Relaxed structures: Fm-3m Ag(111) on Pm-3n Nb3Au(111)

7 cells of Ag(111) on 1 of Nb3Au(111), with [3-1-2] along [10-1]; the film is strained by −3.7% and −3.7% in the plane and +3.1% along its normal. The learned potential PET-MAD placed the film on the substrate, for up to three pairs of terminations. DFT then relaxed up to 6 Å on each side of the interface, with the rest of the substrate held and the rest of the film rigid, and the same atoms of each slab alone.

The interface (Ag35Au8Nb24), relaxed in r2SCAN+rVV10:
67
Lattice="7.3587 0 0 -3.6793 6.3728 0 0 0 36" pbc="T T F"
Au -0.007 4.253 6.563
Nb 1.726 0.169 7.241
Nb 6.346 1.427 7.244
Nb 2.949 4.786 7.243
Au 3.676 2.122 7.751
Nb 0.849 2.538 8.577
Nb -1.915 4.368 8.578
Nb 1.059 5.843 8.577
Au 0.002 0 9.508
Nb 2.783 0.534 10.007
Nb 5.501 2.143 10.008
Nb 2.748 3.698 10.01
Au -0.002 4.245 10.793
Nb 5.471 0 11.587
Nb 0.944 1.63 11.59
Nb 4.62 4.74 11.59
Au 3.679 2.124 12.295
Nb -0.948 2.605 13.034
Nb 1.895 4.246 13.033
Nb -0.945 5.889 13.035
Au 0 0 13.823
Nb 4.62 0.55 14.593
Nb 1.844 2.099 14.59
Nb 4.576 3.729 14.585
Au 0.002 4.247 15.11
Nb -0.885 1.583 16.115
Nb 2.755 4.814 16.104
Nb -1.862 6.35 16.113
Au 3.685 2.129 16.803
Nb 1.022 2.839 17.345
Nb -1.726 4.071 17.341
Nb 0.712 5.839 17.336
Ag -3.675 6.367 18.479
Ag 2.564 0.873 19.204
Ag 5.33 1.779 19.205
Ag 3.163 3.714 19.215
Ag 0.469 2.657 20.005
Ag -1.592 4.64 20.002
Ag 1.152 5.44 19.998
Ag 3.682 2.114 21.581
Ag 5.803 0.355 22.204
Ag 1.097 1.162 22.206
Ag 4.151 4.833 22.198
Ag -1.102 3.032 22.287
Ag 1.605 3.889 22.287
Ag -0.489 5.8 22.285
Ag 4.205 0.582 24.637
Ag -0.525 1.492 24.637
Ag 2.103 2.403 24.637
Ag 4.731 3.313 24.637
Ag 0 4.223 24.637
Ag 2.628 5.134 24.637
Ag -2.102 6.044 24.637
Ag 2.634 0.885 27.053
Ag 5.262 1.796 27.053
Ag 0.531 2.706 27.053
Ag 3.159 3.616 27.053
Ag -1.571 4.527 27.053
Ag 1.057 5.437 27.053
Ag 3.685 6.348 27.053
Ag 5.787 0.278 29.497
Ag 1.056 1.189 29.497
Ag 3.684 2.099 29.497
Ag -1.046 3.01 29.497
Ag 1.582 3.92 29.497
Ag 4.21 4.83 29.497
Ag -0.52 5.741 29.497

The strained slab of Fm-3m Ag(111) alone (Ag35), relaxed in r2SCAN+rVV10:
35
Lattice="7.3587 0 0 -3.6793 6.3728 0 0 0 23.04" pbc="T T F"
Ag 2.639 0.898 6.659
Ag 5.268 1.809 6.659
Ag 0.537 2.719 6.659
Ag 3.165 3.63 6.659
Ag -1.565 4.54 6.659
Ag 1.063 5.45 6.659
Ag -3.668 6.361 6.659
Ag 5.793 0.293 9.104
Ag 1.063 1.203 9.104
Ag 3.691 2.114 9.104
Ag -1.04 3.024 9.104
Ag 1.588 3.934 9.104
Ag 4.216 4.845 9.104
Ag -0.514 5.755 9.104
Ag 4.214 0.598 11.52
Ag -0.516 1.509 11.52
Ag 2.112 2.419 11.52
Ag 4.74 3.329 11.52
Ag 0.01 4.24 11.52
Ag 2.638 5.15 11.52
Ag -2.093 6.061 11.52
Ag 2.643 0.901 13.936
Ag 5.271 1.812 13.936
Ag 0.54 2.722 13.936
Ag 3.168 3.633 13.936
Ag -1.562 4.543 13.936
Ag 1.066 5.453 13.936
Ag -3.665 6.364 13.936
Ag 5.796 0.295 16.381
Ag 1.065 1.205 16.381
Ag 3.694 2.115 16.381
Ag -1.037 3.026 16.381
Ag 1.591 3.936 16.381
Ag 4.219 4.847 16.381
Ag -0.511 5.757 16.381

The interface (Ag35Au8Nb24), relaxed in r2SCAN+rVV10:
67
Lattice="7.3587 0 0 -3.6793 6.3728 0 0 0 35.84" pbc="T T F"
Nb 1.691 0.19 6.701
Nb 6.349 1.379 6.704
Nb 2.992 4.811 6.7
Au 3.678 2.122 7.109
Nb 0.806 2.604 7.926
Nb -1.835 4.37 7.927
Nb 1.026 5.776 7.926
Au -3.676 6.372 8.952
Nb 2.798 0.535 9.398
Nb 5.494 2.152 9.399
Nb 2.742 3.686 9.401
Au -0.002 4.245 10.205
Nb 5.463 0.003 10.993
Nb 0.951 1.636 10.996
Nb 4.62 4.73 10.998
Au 3.679 2.124 11.699
Nb -0.933 2.637 12.44
Nb 1.864 4.245 12.441
Nb -0.923 5.865 12.446
Au -3.677 6.371 13.214
Nb 4.629 0.529 13.996
Nb 1.833 2.104 13.996
Nb 4.585 3.736 13.993
Au -0.001 4.245 14.595
Nb 2.727 4.737 15.447
Nb -0.934 1.633 15.454
Nb -1.789 6.361 15.451
Au 3.681 2.121 16.197
Nb 0.853 2.745 16.874
Nb -1.723 4.249 16.875
Nb 0.872 5.735 16.873
Au 3.68 6.366 17.524
Ag 2.79 0.665 18.554
Ag 5.384 2.077 18.556
Ag 2.858 3.622 18.556
Ag -0.003 4.247 19.36
Ag 0.538 1.617 19.74
Ag -2.549 5.093 19.742
Ag 2.003 6.027 19.74
Ag 3.677 2.117 20.909
Ag 1.602 0.348 22.006
Ag 6.246 1.212 22.006
Ag 1.111 3.062 21.977
Ag -1.584 3.871 21.978
Ag 3.177 4.8 22.007
Ag 0.462 5.798 21.977
Ag 4.715 0.893 24.383
Ag 2.087 1.803 24.383
Ag -0.541 2.714 24.383
Ag 4.19 3.624 24.383
Ag 1.562 4.535 24.383
Ag -1.066 5.445 24.383
Ag 3.664 6.355 24.383
Ag 3.136 0.594 26.799
Ag 0.508 1.504 26.799
Ag 5.238 2.414 26.799
Ag 2.61 3.325 26.799
Ag -0.018 4.235 26.799
Ag -2.646 5.146 26.799
Ag 2.085 6.056 26.799
Ag 1.559 0.29 29.243
Ag 6.29 1.2 29.243
Ag 3.662 2.111 29.243
Ag 1.034 3.021 29.243
Ag -1.595 3.932 29.243
Ag 3.136 4.842 29.243
Ag 0.508 5.753 29.243
